Relaxed structures: F-43m GaSb(110) on Cmce LaOS(201)

4 cells of GaSb(110) on 2 of LaOS(201), with [001] along [010]; the film is strained by +2.6% and −3.0% in the plane and +0.8% along its normal. The learned potential PET-MAD placed the film on the substrate, for up to three pairs of terminations. DFT then relaxed up to 6 Å on each side of the interface, with the rest of the substrate held and the rest of the film rigid, and the same atoms of each slab alone.

The interface (44 Ga, 36 La, 36 O, 36 S and 44 Sb atoms), relaxed in r2SCAN+rVV10:
196
Lattice="5.9275 0 0 0 17.7275 0 0 0 57.6" pbc="T T F"
S 4.667 0.843 7.053
O 1.775 4.88 7.149
S 1.704 9.707 7.053
O 4.739 13.743 7.149
La 0.291 3.347 7.55
La 3.255 12.211 7.55
S 0.141 0.544 8.577
S 3.104 9.408 8.577
La 2.875 5.381 8.935
La 5.839 14.245 8.935
O 4.566 3.624 9.172
O 1.602 12.488 9.172
O 1.632 3.463 9.437
O 4.596 12.326 9.437
La 3.195 1.593 9.602
La 0.231 10.457 9.602
S 0.786 7.49 9.814
S 3.75 16.353 9.814
S 5.17 6.521 10.887
S 2.207 15.385 10.887
La 0.094 3.405 11.214
La 3.058 12.268 11.214
O 1.579 1.47 11.444
O 4.543 10.333 11.444
O 4.525 1.612 11.533
O 1.561 10.475 11.533
La 2.972 8.54 11.8
La 0.008 17.403 11.8
S 2.227 5.52 12.016
S 5.191 14.384 12.016
S 3.703 4.492 13.126
S 0.739 13.356 13.126
La 2.964 1.43 13.36
La 0 10.293 13.36
O 1.45 8.43 13.677
O 4.413 8.43 13.677
O 1.45 17.293 13.677
O 4.413 17.293 13.677
La 0 6.566 13.993
La 2.964 15.429 13.993
S 0.739 3.503 14.227
S 3.703 12.367 14.227
S 5.188 2.513 15.329
S 2.224 11.377 15.329
La 2.964 8.315 15.564
La 0 17.178 15.564
O 1.514 6.451 15.88
O 4.478 6.451 15.88
O 1.514 15.315 15.88
O 4.478 15.315 15.88
La 2.964 4.587 16.196
La 0 13.451 16.196
S 2.224 1.524 16.43
S 5.188 10.388 16.43
S 3.703 0.535 17.532
S 0.739 9.399 17.532
La 0 6.336 17.767
La 2.964 15.2 17.767
O 1.45 4.472 18.083
O 4.413 4.472 18.083
O 1.45 13.336 18.083
O 4.413 13.336 18.083
La 0 2.608 18.399
La 2.964 11.472 18.399
S 3.703 8.409 18.634
S 0.739 17.273 18.634
S 2.224 7.42 19.736
S 5.188 16.284 19.736
La 2.964 4.357 19.97
La 0 13.221 19.97
O 1.514 2.494 20.286
O 4.478 2.494 20.286
O 1.514 11.357 20.286
O 4.478 11.357 20.286
La 2.964 0.629 20.602
La 0 9.493 20.602
S 5.188 6.431 20.837
S 2.224 15.295 20.837
S 3.719 14.3 21.917
S 0.661 5.41 22.029
La 0.07 2.374 22.189
La 2.934 11.246 22.171
O 1.525 0.508 22.438
O 4.496 0.535 22.543
O 1.355 9.347 22.526
O 4.315 9.332 22.456
La 2.787 7.476 22.789
La 0.073 16.358 22.792
S 0.767 13.315 23.005
S 3.698 4.395 23.154
S 5.189 12.294 24.042
S 2.163 3.411 24.257
La 5.725 9.322 24.343
La 3.023 0.399 24.359
O 1.756 16.159 24.481
O 4.161 7.506 24.688
O 1.134 7.343 24.81
O 4.715 16.036 24.793
La 3.147 14.309 24.958
La 5.38 5.636 25.216
S 2.087 11.298 25.263
S 0.423 1.343 25.648
S 3.637 10.38 26.329
La 0.483 16.141 26.49
La 2.555 7.753 26.564
O 3.622 5.875 26.835
S 2.006 0.937 27.025
O 2.451 14.996 27.033
Sb 5.57 3.82 28.346
Sb 5.478 8.464 28.344
Sb 5.342 13.117 28.273
Ga 4.077 10.829 28.638
Ga 3.469 15.011 28.613
Ga 3.596 2.049 28.742
Ga 4.204 5.999 28.667
Sb 4.708 17.413 28.76
Sb 2.27 6.233 30.572
Ga 0.843 8.495 30.645
Sb 2.222 10.774 30.584
Ga 0.6 12.959 30.63
Ga 0.564 17.392 30.697
Sb 2.079 1.866 30.845
Ga 0.691 4.064 30.753
Sb 2.024 15.154 30.769
Ga 3.655 6.313 32.841
Sb 5.177 8.505 32.8
Ga 3.647 10.704 32.832
Ga 3.692 1.84 32.909
Sb 5.094 4.098 32.884
Sb 5.101 12.906 32.853
Ga 3.639 15.139 32.857
Sb 5.104 17.348 32.917
Sb 2.157 1.852 35.033
Ga 0.691 4.069 35.033
Sb 2.157 6.284 35.033
Ga 0.691 8.501 35.033
Sb 2.157 10.716 35.033
Ga 0.691 12.932 35.033
Sb 2.157 15.148 35.033
Ga 0.691 17.364 35.033
Ga 3.655 1.853 37.211
Sb 5.121 4.068 37.21
Ga 3.655 6.285 37.211
Sb 5.121 8.5 37.21
Ga 3.655 10.717 37.211
Sb 5.121 12.932 37.21
Ga 3.655 15.148 37.211
Sb 5.121 17.364 37.21
Sb 2.157 1.852 39.388
Ga 0.691 4.069 39.388
Sb 2.157 6.284 39.388
Ga 0.691 8.501 39.388
Sb 2.157 10.716 39.388
Ga 0.691 12.932 39.388
Sb 2.157 15.148 39.388
Ga 0.691 17.364 39.388
Ga 3.655 1.853 41.565
Sb 5.121 4.068 41.565
Ga 3.655 6.285 41.565
Sb 5.121 8.5 41.565
Ga 3.655 10.717 41.565
Sb 5.121 12.932 41.565
Ga 3.655 15.148 41.565
Sb 5.121 17.364 41.565
Sb 2.157 1.852 43.743
Ga 0.691 4.069 43.743
Sb 2.157 6.284 43.743
Ga 0.691 8.501 43.743
Sb 2.157 10.716 43.743
Ga 0.691 12.932 43.743
Sb 2.157 15.148 43.743
Ga 0.691 17.364 43.743
Ga 3.67 1.859 45.903
Sb 5.144 4.075 45.94
Ga 3.67 6.291 45.903
Sb 5.144 8.507 45.94
Ga 3.67 10.723 45.903
Sb 5.144 12.938 45.94
Ga 3.67 15.155 45.903
Sb 5.144 17.37 45.94
Sb 2.144 1.865 48.062
Sb 2.144 6.297 48.062
Sb 2.144 10.729 48.062
Sb 2.144 15.161 48.062
Ga 0.665 4.082 48.19
Ga 0.665 8.514 48.19
Ga 0.665 12.946 48.19
Ga 0.665 17.378 48.19
Ga 4.107 1.859 49.794
Ga 4.107 6.291 49.794
Ga 4.107 10.723 49.794
Ga 4.107 15.155 49.794
Sb 5.351 4.075 50.549
Sb 5.351 8.507 50.549
Sb 5.351 12.939 50.549
Sb 5.351 17.371 50.549

The strained slab of F-43m GaSb(110) alone (44 Ga and 44 Sb atoms), relaxed in r2SCAN+rVV10:
88
Lattice="5.9275 0 0 0 17.7275 0 0 0 35.84" pbc="T T F"
Sb 5.351 4.032 6.762
Sb 5.351 8.464 6.762
Sb 5.351 12.896 6.761
Sb 5.351 17.327 6.761
Ga 4.105 1.815 7.519
Ga 4.105 6.247 7.519
Ga 4.105 10.679 7.519
Ga 4.105 15.111 7.519
Ga 0.655 4.032 9.13
Ga 0.655 8.464 9.13
Ga 0.655 12.896 9.129
Ga 0.655 17.328 9.129
Sb 2.14 1.816 9.247
Sb 2.14 6.248 9.247
Sb 2.14 10.68 9.247
Sb 2.14 15.112 9.247
Ga 3.667 1.813 11.412
Sb 5.136 4.028 11.368
Ga 3.667 6.245 11.412
Sb 5.136 8.46 11.368
Ga 3.667 10.676 11.412
Sb 5.136 12.892 11.368
Ga 3.667 15.108 11.412
Sb 5.136 17.324 11.368
Sb 2.154 1.809 13.565
Ga 0.688 4.026 13.565
Sb 2.154 6.241 13.565
Ga 0.688 8.458 13.565
Sb 2.154 10.673 13.565
Ga 0.688 12.89 13.565
Sb 2.154 15.105 13.565
Ga 0.688 17.322 13.565
Ga 3.651 1.81 15.743
Sb 5.117 4.025 15.743
Ga 3.651 6.242 15.743
Sb 5.117 8.457 15.743
Ga 3.651 10.674 15.743
Sb 5.117 12.889 15.743
Ga 3.651 15.106 15.743
Sb 5.117 17.321 15.743
Sb 2.154 1.809 17.92
Ga 0.688 4.026 17.92
Sb 2.154 6.241 17.92
Ga 0.688 8.458 17.92
Sb 2.154 10.673 17.92
Ga 0.688 12.89 17.92
Sb 2.154 15.105 17.92
Ga 0.688 17.322 17.92
Ga 3.651 1.81 20.098
Sb 5.117 4.025 20.098
Ga 3.651 6.242 20.098
Sb 5.117 8.457 20.098
Ga 3.651 10.674 20.098
Sb 5.117 12.889 20.098
Ga 3.651 15.106 20.098
Sb 5.117 17.321 20.098
Sb 2.154 1.809 22.275
Ga 0.688 4.026 22.275
Sb 2.154 6.241 22.275
Ga 0.688 8.458 22.275
Sb 2.154 10.673 22.275
Ga 0.688 12.89 22.275
Sb 2.154 15.105 22.275
Ga 0.688 17.322 22.275
Ga 3.666 1.816 24.436
Ga 3.666 6.248 24.436
Ga 3.666 10.68 24.436
Ga 3.666 15.112 24.436
Sb 5.14 4.032 24.472
Sb 5.14 8.464 24.472
Sb 5.14 12.896 24.472
Sb 5.14 17.328 24.472
Sb 2.141 1.823 26.594
Sb 2.141 6.255 26.594
Sb 2.141 10.686 26.594
Sb 2.141 15.118 26.594
Ga 0.661 4.04 26.723
Ga 0.661 8.472 26.723
Ga 0.661 12.903 26.723
Ga 0.661 17.335 26.723
Ga 4.104 1.816 28.326
Ga 4.104 6.248 28.326
Ga 4.104 10.68 28.326
Ga 4.104 15.112 28.326
Sb 5.347 4.032 29.082
Sb 5.347 8.464 29.082
Sb 5.347 12.896 29.082
Sb 5.347 17.328 29.082
